Relaxed crystal structures

ScMnP (Pnma), relaxed in r2SCAN:
{"group": "Pnma", "cell": {"a": 6.548, "b": 3.723, "c": 7.543}, "sites": [["Sc", "4c", 0.0362, 0.25, 0.6731], ["Mn", "4c", 0.1326, 0.25, 0.0563], ["P", "4c", 0.7572, 0.25, 0.1312]]}

Sc2Mn3Ge (Ama2), relaxed in r2SCAN:
{"group": "Ama2", "cell": {"a": 8.375, "b": 9.154, "c": 5.252}, "sites": [["Sc", "8c", 0.0643, 0.17, 0], ["Mn", "4b", 0.25, 0.1714, 0.4932], ["Mn", "4b", 0.25, 0.4129, 0.7157], ["Mn", "4b", 0.25, 0.417, 0.2311], ["Ge", "4a", 0, 0, 0.4632]]}

Sc2Mn3Al (P63/mmc), relaxed in r2SCAN:
{"group": "P6_3/mmc", "cell": {"a": 5.298, "c": 8.53}, "sites": [["Sc", "4f", "1/3", "2/3", 0.0642], ["Al", "2a", 0, 0, 0], ["Mn", "6h", 0.8293, 0.6586, 0.25]]}

Sc3Mn3SiP2 (P-62m), relaxed in r2SCAN:
{"group": "P-62m", "cell": {"a": 6.554, "c": 3.736}, "sites": [["Sc", "3g", 0.5856, 0, 0.5], ["Mn", "3f", 0.2398, 0, 0], ["P", "2c", "1/3", "2/3", 0], ["Si", "1b", 0, 0, 0.5]]}

Sc2Mn4SiP2 (Amm2), relaxed in r2SCAN:
{"group": "Amm2", "cell": {"a": 3.773, "b": 11.175, "c": 6.372}, "sites": [["Sc", "4e", 0.5, 0.2929, 0.707], ["Mn", "2b", 0.5, 0, 0.5792], ["Mn", "2a", 0, 0, 0.2389], ["Mn", "4d", 0, 0.1248, 0.8759], ["P", "4d", 0, 0.3372, -0.0013], ["Si", "2b", 0.5, 0, 0.987]]}

ScMnP (P-62m), relaxed in r2SCAN:
{"group": "P-62m", "cell": {"a": 6.574, "c": 3.695}, "sites": [["Sc", "3g", 0.5933, 0, 0.5], ["Mn", "3f", 0.2441, 0, 0], ["P", "2c", "1/3", "2/3", 0], ["P", "1b", 0, 0, 0.5]]}

Sc2MgMn3P3 (Amm2), relaxed in r2SCAN:
{"group": "Amm2", "cell": {"a": 3.739, "b": 11.444, "c": 6.488}, "sites": [["Sc", "4e", 0.5, 0.2988, 0.704], ["Mg", "2b", 0.5, 0, 0.5855], ["Mn", "2a", 0, 0, 0.2455], ["Mn", "4d", 0, 0.1221, 0.874], ["P", "4d", 0, 0.3297, -0.0006], ["P", "2b", 0.5, 0, 0.9992]]}

ScMnP (P4/nmm), relaxed in r2SCAN:
{"group": "P4/nmm", "origin": 2, "cell": {"a": 3.72, "c": 6.678}, "sites": [["Sc", "2c", 0.25, 0.25, 0.6566], ["Mn", "2a", 0.75, 0.25, 0], ["P", "2c", 0.25, 0.25, 0.2512]]}

ScMnP (P63mc), relaxed in r2SCAN:
{"group": "P6_3mc", "cell": {"a": 4.101, "c": 6.486}, "sites": [["Sc", "2a", 0, 0, 0.25], ["Mn", "2b", "1/3", "2/3", 0.4776], ["P", "2b", "1/3", "2/3", 0.064]]}
